Relaxed crystal structures

Tb(SH)S (P21/m), relaxed in r2SCAN+rVV10:
{"group": "P2_1/m", "cell": {"a": 5.378, "b": 4.162, "c": 7.196, "beta": 109.4}, "sites": [["Tb", "2e", 0.1682, 0.25, 0.3175], ["H", "2e", 0.5024, 0.25, 0.9237], ["S", "2e", 0.7198, 0.25, 0.4236], ["S", "2e", 0.7583, 0.25, 0.94]]}

RbAuS2 (P4/mbm), relaxed in r2SCAN+rVV10:
{"group": "P4/mbm", "cell": {"a": 7.665, "c": 3.531}, "sites": [["Rb", "2a", 0, 0, 0], ["Au", "2d", 0, 0.5, 0], ["S", "4h", 0.1453, 0.6453, 0.5]]}

KTmS2 (R-3m), relaxed in r2SCAN+rVV10:
{"group": "R-3m", "cell": {"a": 3.959, "c": 21.77}, "sites": [["K", "3a", 0, 0, 0], ["Tm", "3b", 0, 0, 0.5], ["S", "6c", 0, 0, 0.2339]]}

KAuS2 (P4/mbm), relaxed in r2SCAN+rVV10:
{"group": "P4/mbm", "cell": {"a": 7.403, "c": 3.502}, "sites": [["K", "2a", 0, 0, 0], ["Au", "2d", 0, 0.5, 0], ["S", "4h", 0.1518, 0.6518, 0.5]]}
